Relaxed point defects in MgIn2SnAs4 (I-42m)

Each is one defect in a periodic cell, named by the atoms that it adds and removes. Nearby atoms may have rearranged, and its site needn't be the most stable one. Unless it was free, the lattice is the bulk crystal's, which may come from another functional.

In in place of one Mg atom (As64In33Mg15Sn16, charge +1), relaxed in r2SCAN+rVV10:
128
Lattice="0 -12.1493 -12.0198 -12.1493 0 -12.0198 12.1493 0 -12.0198" pbc="T T T"
As -1.53 -10.623 -31.509
Sn -0.002 -12.147 -30.029
Mg -3.045 -9.109 -30.031
Mg 3.037 -9.112 -30.034
As -4.553 -10.636 -28.567
As 1.524 -10.627 -28.562
As -1.518 -7.597 -28.569
In -0.003 -9.115 -27.037
In 6.064 -9.118 -27.044
In 3.036 -6.087 -27.041
As -7.577 -10.644 -25.513
As -1.508 -10.64 -25.511
As 4.561 -10.639 -25.513
As -4.572 -7.585 -25.508
As 1.507 -7.589 -25.514
As -1.507 -4.573 -25.514
Sn -3.036 -9.112 -24.045
Sn 3.034 -9.113 -24.043
Sn 9.092 -9.094 -24.016
Mg -6.075 -6.075 -24.02
Mg 0 -6.086 -24.031
Sn 3.056 -3.056 -24.016
As -4.554 -10.632 -22.564
As 1.515 -10.634 -22.566
As 7.578 -10.635 -22.563
As -7.596 -7.601 -22.552
As -1.514 -7.597 -22.563
As 4.561 -7.591 -22.568
As -4.551 -4.551 -22.552
As 1.514 -4.566 -22.561
As -10.613 -10.614 -22.521
As -1.534 -1.536 -22.521
In 9.085 -12.118 -21.006
In -6.062 -9.115 -21.035
In 0.004 -9.115 -21.039
In 6.066 -9.105 -21.027
In 12.118 -9.088 -21.003
In -3.034 -6.085 -21.037
In 3.044 -6.083 -21.029
In 9.102 -6.069 -21.03
In 0.034 -3.061 -21.003
In 6.084 -3.046 -21.027
In 3.064 -0.032 -21.002
As -7.6 -10.611 -19.502
As -1.533 -10.62 -19.515
As 4.542 -10.627 -19.51
As -10.612 -7.6 -19.502
As -4.547 -7.599 -19.505
As 1.525 -7.602 -19.507
As 7.604 -7.603 -19.503
As -7.602 -4.552 -19.508
As -1.54 -4.549 -19.505
As 4.542 -4.546 -19.505
As -4.549 -1.536 -19.502
As 1.527 -1.524 -19.486
Sn 6.072 -12.146 -18.034
Mg -3.038 -9.113 -18.03
Mg 3.039 -9.11 -18.032
Sn -6.075 -6.075 -18.035
Sn 0.003 -6.072 -18.036
Sn 6.072 -6.075 -18.034
Mg -3.038 -3.038 -18.015
Mg 3.041 -3.043 -18.011
Mg 9.107 -3.043 -18.034
As -4.553 -10.621 -16.553
As 1.519 -10.635 -16.568
As -7.592 -7.594 -16.553
As -1.53 -7.592 -16.557
As 4.55 -7.598 -16.554
As -10.616 -4.561 -16.554
As -4.553 -4.56 -16.553
As 7.599 -4.555 -16.553
As -7.594 -1.533 -16.555
As 1.519 -4.556 -16.547
As -1.525 -1.522 -16.545
As 4.554 -1.518 -16.549
In 3.061 -12.121 -15.051
In 0.031 -9.089 -15.054
In 12.119 -3.065 -15.053
In 9.092 -0.034 -15.052
In 6.079 -9.108 -15.028
In -3.031 -6.066 -15.022
In 3.046 -6.069 -15.026
In 9.103 -6.085 -15.026
In -6.062 -3.036 -15.025
In 0.001 -3.036 -15.019
In 6.067 -3.047 -15.028
In -3.034 0.001 -15.016
In 3.036 -0.003 -15.017
As -1.537 -10.611 -13.532
As -4.562 -7.591 -13.511
As 1.504 -7.579 -13.495
As -7.587 -4.559 -13.509
As -1.509 -4.56 -13.493
As 4.568 -4.567 -13.486
As -10.614 -1.539 -13.533
As -4.564 -1.51 -13.494
As 1.506 -1.51 -13.494
As 7.576 -1.508 -13.496
In 0.001 -12.147 -12.018
Sn 3.051 -9.098 -12.049
Mg -6.075 -6.076 -12.023
Mg -0.002 -6.065 -12.013
Sn 9.097 -3.05 -12.049
Sn -3.036 -3.034 -12.023
Sn 3.033 -3.035 -12.027
Mg -6.064 0 -12.011
Mg -0.001 -0.001 -12.012
Mg 6.061 -0.002 -12.014
As -4.562 -4.56 -10.55
As -1.514 -7.585 -10.541
As 1.515 -4.556 -10.545
As -7.581 -1.516 -10.541
As -1.514 -1.518 -10.544
As 4.556 -1.52 -10.544
In 3.034 -6.068 -9.018
In 0 -3.037 -9.02
In 6.067 -3.036 -9.015
In -3.036 -0.003 -9.021
In 3.035 -0.001 -9.022
As -1.527 -4.548 -7.491
As -4.545 -1.523 -7.488
As 1.532 -1.531 -7.494
Sn -0.004 -6.075 -6.015
Mg 3.037 -3.04 -6.011
Sn -6.074 -0.002 -6.013
Sn -0.001 0 -6.042
As -1.518 -1.521 -4.55

Sn in place of one In atom (As64In31Mg16Sn17, charge +1), relaxed in r2SCAN+rVV10:
128
Lattice="0 -12.1493 -12.0198 -12.1493 0 -12.0198 12.1493 0 -12.0198" pbc="T T T"
As -1.522 -10.624 -31.529
Mg 3.049 -9.135 -30.037
As -4.548 -10.63 -28.578
As 1.53 -10.621 -28.559
As -1.529 -7.603 -28.559
In -3.036 -12.145 -27.04
In 0.001 -9.112 -27.03
In 3.038 -6.081 -27.041
As -7.593 -10.639 -25.513
As -1.512 -10.638 -25.512
As 4.567 -10.635 -25.514
As -4.567 -7.588 -25.512
As 1.511 -7.585 -25.511
As -1.509 -4.565 -25.517
Sn 9.106 -9.146 -24.057
Mg -6.071 -12.144 -24.036
Mg 0.001 -12.147 -24.033
Sn -3.035 -9.108 -24.039
Sn 3.035 -9.115 -24.04
Mg -0.002 -6.075 -24.032
Mg 6.072 -6.08 -24.037
Sn 3.037 -3.044 -24.042
As -10.627 -10.636 -22.556
As -4.556 -10.636 -22.567
As 1.514 -10.635 -22.562
As 7.582 -10.635 -22.56
As -7.578 -7.59 -22.559
As -1.512 -7.589 -22.562
As 4.558 -7.59 -22.567
As -4.558 -4.559 -22.561
As 1.518 -4.564 -22.563
As -1.508 -1.528 -22.565
In -3.036 -12.146 -21.033
In -6.058 -9.115 -21.035
In 0.001 -9.113 -21.035
In 6.061 -9.11 -21.036
In -3.033 -6.074 -21.037
In 3.039 -6.079 -21.034
In 9.089 -6.06 -21.004
In 0 -3.053 -21.035
In 6.077 -3.039 -21.03
In 3.065 -0.018 -21.003
As -7.586 -10.621 -19.502
As -1.527 -10.621 -19.507
As 4.545 -10.624 -19.507
As -10.627 -7.599 -19.511
As -4.544 -7.598 -19.508
As 1.527 -7.602 -19.508
As 7.587 -7.603 -19.505
As -7.607 -4.551 -19.501
As -1.527 -4.55 -19.503
As 4.548 -4.55 -19.507
As -4.542 -1.522 -19.502
As 1.529 -1.537 -19.509
Sn -0.002 -12.147 -18.035
Sn 6.071 -12.147 -18.034
Mg -3.036 -9.112 -18.027
Mg 3.037 -9.11 -18.028
Mg 9.1 -9.088 -18.017
Sn -6.071 -6.077 -18.034
Sn 0.004 -6.076 -18.035
Sn 6.069 -6.07 -18.023
Sn 12.114 -6.066 -18.016
Mg -3.034 -3.039 -18.024
Mg 3.044 -3.042 -18.02
Mg 9.106 -3.032 -18.021
Sn 0.036 -0.009 -18.016
Sn 6.083 -0.005 -18.024
As -4.546 -10.627 -16.552
As 1.527 -10.629 -16.559
As -7.6 -7.596 -16.558
As -1.522 -7.596 -16.558
As 4.549 -7.599 -16.551
As -10.625 -4.564 -16.559
As -4.551 -4.552 -16.554
As 1.521 -4.551 -16.556
As 7.598 -4.552 -16.552
As -7.596 -1.524 -16.554
As -1.523 -1.512 -16.558
As 4.554 -1.524 -16.552
In -6.073 -9.116 -15.026
In 0.003 -9.112 -15.042
In 6.077 -9.109 -15.026
In -3.033 -6.076 -15.031
In 3.041 -6.065 -15.031
In 9.103 -6.071 -15.017
In -6.073 -3.038 -15.027
In 0.004 -3.038 -15.025
In 6.077 -3.037 -15.024
In 3.049 -0.005 -15.017
In 9.112 -0.011 -15.031
As -1.501 -10.643 -13.51
As -4.554 -7.586 -13.492
As 1.504 -7.58 -13.507
As -7.584 -4.564 -13.5
As -1.515 -4.565 -13.495
As 4.564 -4.562 -13.497
As -10.633 -1.51 -13.493
As -4.565 -1.511 -13.498
As 1.509 -1.507 -13.497
As 7.586 -1.51 -13.495
Sn 3.047 -9.079 -12.037
Mg 0.02 -6.061 -12.022
Mg 6.079 -6.067 -12.017
Sn -3.035 -3.032 -12.023
Sn 3.042 -3.03 -12.029
Sn 9.109 -3.043 -12.028
Mg 6.07 -0.005 -12.018
Mg 12.13 -0.011 -12.022
As -4.557 -4.564 -10.552
As -7.588 -1.514 -10.551
As -1.517 -7.591 -10.536
As 1.51 -4.545 -10.545
As -1.516 -1.511 -10.544
As 4.561 -1.516 -10.541
Sn 0.002 -9.114 -9.017
In 3.05 -6.053 -9.047
In 0.002 -3.021 -9.014
In 6.075 -3.038 -9.016
In 3.036 0 -9.018
In 9.101 -0.022 -9.046
As -1.528 -4.538 -7.49
As -4.547 -1.525 -7.489
As 1.528 -1.522 -7.484
Mg 3.033 -3.034 -6.005
As -1.518 -1.526 -4.537
In -0.001 -3.037 -3.005
In 3.036 -0.001 -3.01

Mg in place of one In atom (As64In31Mg17Sn16, charge -1), relaxed in r2SCAN+rVV10:
128
Lattice="0 -12.1493 -12.0198 -12.1493 0 -12.0198 12.1493 0 -12.0198" pbc="T T T"
In -3.026 -12.123 -33.028
Mg -0.003 -9.114 -33.046
As -1.492 -10.614 -31.557
Sn -0.033 -12.143 -30.069
Mg -3.012 -9.148 -30.072
As -4.55 -10.622 -28.576
As 1.52 -10.633 -28.591
As -1.52 -7.596 -28.592
In 3.026 -12.147 -27.054
In 0 -9.114 -27.065
In -3.027 -6.082 -27.056
As -7.58 -10.635 -25.52
As -1.51 -10.638 -25.523
As 4.56 -10.642 -25.522
As -4.563 -7.583 -25.521
As 1.507 -7.587 -25.523
As -1.513 -4.561 -25.519
Mg -12.12 -12.121 -24.011
Mg 6.075 -12.147 -24.035
Sn -9.126 -9.141 -24.027
Sn -3.04 -9.116 -24.047
Sn 3.038 -9.109 -24.047
Mg -6.079 -6.077 -24.034
Mg -0.001 -6.073 -24.038
As -4.564 -10.634 -22.562
As 1.516 -10.635 -22.566
As 7.593 -10.637 -22.572
As -7.595 -7.589 -22.571
As -1.517 -7.591 -22.566
As 4.563 -7.592 -22.562
As -4.56 -4.559 -22.568
As 1.512 -4.557 -22.565
As -1.518 -1.5 -22.563
As -10.661 -10.589 -22.537
In -9.148 -12.133 -21.073
In -6.094 -9.112 -21.036
In -0.001 -9.113 -21.036
In 6.091 -9.115 -21.035
In -9.125 -6.103 -21.006
In -3.042 -6.075 -21.035
In 3.038 -6.071 -21.039
In 0 -3.023 -21.036
As -7.623 -10.626 -19.513
As -1.529 -10.625 -19.506
As 4.55 -10.621 -19.506
As -10.661 -7.613 -19.539
As -4.555 -7.603 -19.508
As 1.525 -7.598 -19.507
As 7.62 -7.6 -19.513
As -7.601 -4.547 -19.512
As -1.528 -4.547 -19.51
As 4.549 -4.55 -19.503
As -4.553 -1.527 -19.514
As 1.526 -1.52 -19.504
Mg -9.141 -9.078 -18.053
Sn -12.118 -6.084 -18.05
Sn -6.087 -12.142 -18.043
Mg -3.041 -9.11 -18.023
Mg 3.036 -9.113 -18.023
Sn -6.082 -6.074 -18.032
Sn -0.005 -6.073 -18.029
Sn 6.084 -6.084 -18.043
Mg -9.111 -3.038 -18.026
Mg -3.043 -3.035 -18.026
Mg 3.032 -3.035 -18.029
Mg 9.113 -3.04 -18.029
Sn -6.071 -0.001 -18.032
As -4.557 -10.629 -16.557
As -7.602 -7.604 -16.557
As 4.555 -7.597 -16.556
As -4.553 -4.555 -16.554
As 1.525 -4.556 -16.551
As 7.597 -4.556 -16.555
As -10.629 -4.543 -16.551
As -7.599 -1.52 -16.554
As 4.551 -1.523 -16.555
As 1.52 -10.624 -16.547
As -1.524 -7.6 -16.548
As -1.522 -1.535 -16.549
In -3.036 -12.14 -15.02
In -6.078 -9.111 -15.029
In -0.002 -9.112 -15.007
In 6.076 -9.115 -15.028
In -9.113 -6.073 -15.033
In -3.042 -6.076 -15.018
In 3.034 -6.086 -15.019
In -6.076 -3.037 -15.026
In -0.003 -3.042 -15.023
In 6.075 -3.039 -15.028
In -9.11 0.001 -15.018
In -3.038 -0.005 -15.032
As -1.518 -10.637 -13.485
As -4.576 -7.588 -13.5
As 1.513 -7.586 -13.483
As -7.589 -4.563 -13.498
As -1.507 -4.568 -13.492
As 4.562 -4.563 -13.498
As -10.647 -1.506 -13.494
As -4.566 -1.51 -13.496
As 1.51 -1.514 -13.496
As 7.585 -1.512 -13.498
Sn -3.029 -9.083 -12.008
Mg -6.075 -6.07 -12.015
Mg -0.035 -6.101 -11.988
Sn -9.113 -3.031 -12.025
Sn -3.042 -3.043 -12.023
Sn 3.029 -3.046 -12.016
Sn 9.119 -3.03 -12.018
Mg -6.082 -0.003 -12.014
Mg -0.004 -0.002 -12.017
As -1.493 -7.637 -10.517
As -4.561 -4.56 -10.537
As 1.516 -4.577 -10.541
As -7.593 -1.517 -10.537
As -1.514 -1.521 -10.544
As 4.559 -1.518 -10.548
In -3.004 -6.092 -9.052
In -0.002 -3.055 -9.015
In -6.076 -3.038 -9.018
In 6.074 -3.039 -9.016
In -3.039 -0.005 -9.019
In 3.041 -0.001 -9.014
As -1.53 -4.556 -7.482
As -4.552 -1.526 -7.485
As 1.523 -1.527 -7.49
Sn 0.001 0 -6.009
As -1.528 -1.521 -4.532
In 0.002 -3.035 -3.006

In in place of one Sn atom (As64In33Mg16Sn15, charge -1), relaxed in r2SCAN+rVV10:
128
Lattice="0 -12.1493 -12.0198 -12.1493 0 -12.0198 12.1493 0 -12.0198" pbc="T T T"
As -1.536 -10.618 -31.52
Mg -3.026 -9.126 -30.056
Sn 0.002 -6.092 -30.05
Mg 3.03 -9.123 -30.028
As -4.54 -10.639 -28.564
As 1.533 -10.623 -28.581
As -1.513 -7.614 -28.563
In 3.02 -12.116 -27.055
In -6.068 -9.121 -27.051
In 0.042 -9.136 -27.053
In 6.069 -9.118 -27.043
In -3.031 -6.086 -27.05
In 3.036 -6.085 -27.041
In 0.004 -3.043 -27.043
As -7.587 -10.638 -25.517
As -1.511 -10.644 -25.53
As 4.569 -10.643 -25.505
As -4.564 -7.591 -25.515
As 1.509 -7.583 -25.503
As -1.514 -4.565 -25.517
Sn -9.121 -9.122 -24.036
Sn -3.03 -9.125 -24.05
Sn 3.043 -9.11 -24.04
Mg -6.077 -6.077 -24.037
Mg -0.004 -6.077 -24.035
Mg 6.073 -6.077 -24.033
Sn -3.031 -3.032 -24.035
Mg -0.003 -0.002 -24.021
As -4.56 -10.637 -22.563
As 1.514 -10.638 -22.567
As 7.583 -10.638 -22.576
As -7.59 -7.594 -22.565
As -1.517 -7.595 -22.564
As 4.563 -7.591 -22.555
As -4.561 -4.562 -22.566
As 1.513 -4.569 -22.575
As -10.636 -10.637 -22.55
As -1.515 -1.518 -22.55
In 3.04 -12.148 -21.037
In 9.128 -12.112 -21.027
In -6.081 -9.121 -21.031
In 0.003 -9.113 -21.036
In 6.082 -9.117 -21.035
In 12.111 -9.132 -21.023
In -9.117 -6.084 -21.03
In -3.033 -6.073 -21.033
In 3.035 -6.071 -21.037
In 9.113 -6.086 -21.034
In -6.071 -3.035 -21.033
In 0.039 -3.024 -21.025
In 6.066 -3.041 -21.034
In 3.02 -0.042 -21.025
As -7.613 -10.632 -19.513
As -1.528 -10.627 -19.508
As 4.55 -10.625 -19.503
As -10.628 -7.615 -19.514
As -4.551 -7.601 -19.509
As 1.524 -7.6 -19.504
As 7.603 -7.607 -19.499
As -7.601 -4.552 -19.507
As -1.523 -4.54 -19.515
As 4.543 -4.55 -19.499
As -4.541 -1.521 -19.517
As 1.533 -1.536 -19.501
Mg -3.042 -9.113 -18.026
Mg 3.037 -9.112 -18.024
Sn -6.075 -6.077 -18.027
Sn -0.004 -6.065 -18.033
Sn 6.074 -6.078 -18.04
Mg -9.112 -3.041 -18.025
Mg -3.032 -3.029 -18.015
Mg 3.022 -3.03 -18.038
Mg 9.109 -3.043 -18.023
Sn -6.063 -0.002 -18.032
In -0.001 -0.003 -18.032
Sn 6.06 -0.005 -18.032
As -4.556 -10.632 -16.557
As 1.522 -10.63 -16.552
As -7.596 -7.6 -16.556
As -1.525 -7.597 -16.556
As 4.554 -7.598 -16.552
As -10.625 -4.56 -16.555
As -4.551 -4.554 -16.558
As 7.595 -4.56 -16.552
As -7.595 -1.525 -16.556
As -1.534 -1.535 -16.563
As 1.512 -4.545 -16.546
As 4.54 -1.521 -16.545
In -0.005 -9.113 -15.025
In -3.037 -6.072 -15.024
In 3.031 -6.072 -15.032
In -6.069 -3.039 -15.024
In -0.044 -3.024 -15.036
In 6.069 -3.037 -15.032
In -9.11 -0.007 -15.023
In -3.021 -0.046 -15.034
In 9.109 0 -15.024
As -1.513 -10.64 -13.494
As -4.569 -7.586 -13.502
As 1.511 -7.589 -13.497
As -7.583 -4.568 -13.503
As -1.513 -4.573 -13.484
As 4.561 -4.566 -13.497
As -10.64 -1.513 -13.492
As -4.573 -1.514 -13.482
As 1.507 -1.515 -13.511
As 7.584 -1.517 -13.497
Sn -3.043 -9.108 -12.023
Mg 0.001 -6.077 -12.015
Sn -9.107 -3.045 -12.023
Sn -3.046 -3.048 -12.019
Sn 3.027 -3.033 -12.031
Mg -6.077 0.001 -12.014
Mg -0.002 -0.004 -12.026
Mg 6.073 -0.005 -12.015
As -1.513 -7.587 -10.554
As -7.583 -1.517 -10.554
As -4.564 -4.568 -10.533
As 1.516 -4.563 -10.543
As -1.515 -1.521 -10.546
As 4.557 -1.52 -10.545
In -0.004 -3.045 -9.015
In -3.04 -0.009 -9.017
As -1.527 -4.556 -7.481
As -4.553 -1.53 -7.484
As 1.525 -1.528 -7.489
Sn -0.001 -0.003 -6.012
As -1.523 -1.526 -4.531
